Relaxed structures: P4/nmm LaSF(001) on Pn-3m Cu2O(110)

3 cells of LaSF(001) on 2 of Cu2O(110), with [100] along [001]; the film is strained by +5.0% and −1.0% in the plane and −2.0% along its normal. The learned potential PET-MAD placed the film on the substrate, for up to three pairs of terminations. DFT then relaxed up to 6 Å on each side of the interface, with the rest of the substrate held and the rest of the film rigid, and the same atoms of each slab alone.

The interface (64 Cu, 18 F, 18 La, 32 O and 18 S atoms), relaxed in r2SCAN+rVV10:
150
Lattice="4.2398 0 0 0 11.9919 0 0 0 56" pbc="T T F"
Cu 1.817 3.002 6.503
Cu 1.817 8.998 6.503
O 2.245 0.005 7.185
O 0.049 3.002 7.155
O 2.245 6.001 7.185
O 0.049 8.998 7.155
Cu 3.363 1.411 7.313
Cu 3.365 4.595 7.318
Cu 3.363 7.407 7.313
Cu 3.365 10.591 7.318
Cu 1.143 0.005 8.632
Cu 1.143 6.001 8.632
Cu 0.923 2.997 8.818
Cu 0.923 8.993 8.818
O 0.05 0.005 10.131
O 0.05 6.001 10.131
Cu 3.24 1.518 10.175
O 2.153 3.004 10.198
Cu 3.244 4.486 10.169
Cu 3.24 7.514 10.175
O 2.153 9 10.198
Cu 3.244 10.482 10.169
Cu 1.06 0 11.653
Cu 1.06 2.998 11.653
Cu 1.06 5.996 11.653
Cu 1.06 8.994 11.653
O 2.12 0 13.152
Cu 3.18 1.499 13.152
O 0 2.998 13.152
Cu 3.18 4.497 13.152
O 2.12 5.996 13.152
Cu 3.18 7.495 13.152
O 0 8.994 13.152
Cu 3.18 10.493 13.152
Cu 1.06 0 14.652
Cu 1.06 2.998 14.652
Cu 1.06 5.996 14.652
Cu 1.06 8.994 14.652
O 0 0 16.151
Cu 3.18 1.499 16.151
O 2.12 2.998 16.151
Cu 3.18 4.497 16.151
O 0 5.996 16.151
Cu 3.18 7.495 16.151
O 2.12 8.994 16.151
Cu 3.18 10.493 16.151
Cu 1.06 0 17.649
Cu 1.06 2.998 17.649
Cu 1.06 5.996 17.649
Cu 1.06 8.994 17.649
O 2.12 0 19.148
Cu 3.18 1.499 19.148
O 0 2.998 19.148
Cu 3.18 4.497 19.148
O 2.12 5.996 19.148
Cu 3.18 7.495 19.148
O 0 8.994 19.148
Cu 3.18 10.493 19.148
Cu 1.06 0 20.648
Cu 1.06 2.998 20.648
Cu 1.06 5.996 20.648
Cu 1.06 8.994 20.648
O 0 0 22.146
Cu 3.18 1.499 22.146
O 2.12 2.998 22.146
Cu 3.18 4.497 22.146
O 0 5.996 22.146
Cu 3.18 7.495 22.146
O 2.12 8.994 22.146
Cu 3.18 10.493 22.146
Cu 1.06 0 23.645
Cu 1.06 2.998 23.645
Cu 1.06 5.996 23.645
Cu 1.06 8.994 23.645
O 2.119 0.015 25.136
Cu 3.193 1.506 25.134
Cu 3.198 4.496 25.13
O 2.128 5.989 25.129
Cu 3.178 7.497 25.12
O 4.229 9.001 25.124
Cu 3.175 10.503 25.126
O 0.025 2.999 25.153
Cu 1.001 6.035 26.586
Cu 1.064 9.007 26.621
Cu 1.008 11.965 26.606
Cu 1.051 3.006 26.688
Cu 3.159 1.574 27.944
Cu 3.145 4.447 27.95
Cu 3.095 7.52 28.017
Cu 3.107 10.493 28.025
O 4.167 0.015 28.106
O 4.153 6.006 28.08
O 2.075 9.009 28.109
O 2.052 3.007 28.208
Cu 1.281 0.507 29.269
Cu 1.288 5.605 29.252
S 2.294 1.058 31.059
S 2.298 5.101 31.056
S 2.306 9.078 31.188
La 0.217 3.08 31.817
La 0.176 7.127 31.91
La 0.173 11.026 31.917
F 0.13 1.113 33.359
F 2.281 3.081 33.412
F 0.133 5.05 33.356
F 2.282 7.033 33.506
F 0.178 9.074 33.477
F 2.28 11.119 33.51
La 2.282 1.09 35.02
La 2.283 5.072 35.02
La 2.289 9.076 35.01
S 0.164 3.081 35.789
S 0.164 7.078 35.789
S 0.164 11.075 35.789
S 2.284 1.082 37.89
S 2.284 5.079 37.89
S 2.284 9.077 37.89
La 0.164 3.081 38.673
La 0.164 7.079 38.673
La 0.164 11.076 38.673
F 0.164 1.082 40.214
F 0.164 5.08 40.214
F 0.164 9.077 40.214
F 2.284 3.081 40.259
F 2.284 7.078 40.259
F 2.284 11.075 40.259
La 2.284 1.083 41.798
La 2.284 5.08 41.798
La 2.284 9.077 41.798
S 0.164 3.081 42.582
S 0.164 7.078 42.582
S 0.164 11.075 42.582
S 2.284 1.082 44.683
S 2.284 5.079 44.683
S 2.284 9.077 44.683
La 0.166 3.079 45.465
La 0.166 7.077 45.465
La 0.166 11.074 45.465
F 0.17 1.079 47.014
F 0.17 5.076 47.014
F 0.17 9.073 47.014
F 2.291 3.075 47.071
F 2.291 7.073 47.071
F 2.291 11.07 47.071
La 2.293 1.077 48.624
La 2.293 5.074 48.624
La 2.293 9.071 48.624
S 0.168 3.082 49.48
S 0.168 7.079 49.48
S 0.168 11.076 49.48

The strained slab of P4/nmm LaSF(001) alone (18 F, 18 La and 18 S atoms), relaxed in r2SCAN+rVV10:
54
Lattice="4.2398 0 0 0 11.9919 0 0 0 32" pbc="T T F"
S 2.288 1.086 6.785
S 2.288 5.084 6.785
S 2.288 9.081 6.785
La 0.17 3.085 7.641
La 0.17 7.082 7.641
La 0.17 11.079 7.641
F 0.169 1.086 9.17
F 2.29 3.084 9.24
F 0.169 5.083 9.17
F 2.29 7.081 9.24
F 0.169 9.081 9.17
F 2.29 11.079 9.24
La 2.29 1.086 10.761
La 2.29 5.083 10.761
La 2.29 9.08 10.761
S 0.17 3.085 11.551
S 0.17 7.082 11.551
S 0.17 11.079 11.551
S 2.29 1.086 13.653
S 2.29 5.083 13.653
S 2.29 9.081 13.653
La 0.17 3.085 14.435
La 0.17 7.082 14.435
La 0.17 11.08 14.435
F 0.169 1.086 15.976
F 2.289 3.085 16.021
F 0.169 5.083 15.976
F 2.289 7.082 16.021
F 0.169 9.081 15.976
F 2.289 11.079 16.021
La 2.29 1.087 17.561
La 2.29 5.084 17.561
La 2.29 9.081 17.561
S 0.17 3.085 18.344
S 0.17 7.082 18.344
S 0.17 11.079 18.344
S 2.29 1.086 20.445
S 2.29 5.083 20.445
S 2.29 9.081 20.445
La 0.172 3.083 21.227
La 0.172 7.081 21.227
La 0.172 11.078 21.227
F 0.175 1.083 22.776
F 2.297 3.079 22.833
F 0.175 5.08 22.776
F 2.297 7.077 22.833
F 0.175 9.077 22.776
F 2.297 11.074 22.833
La 2.299 1.081 24.386
La 2.299 5.078 24.386
La 2.299 9.075 24.386
S 0.174 3.086 25.242
S 0.174 7.083 25.242
S 0.174 11.081 25.242
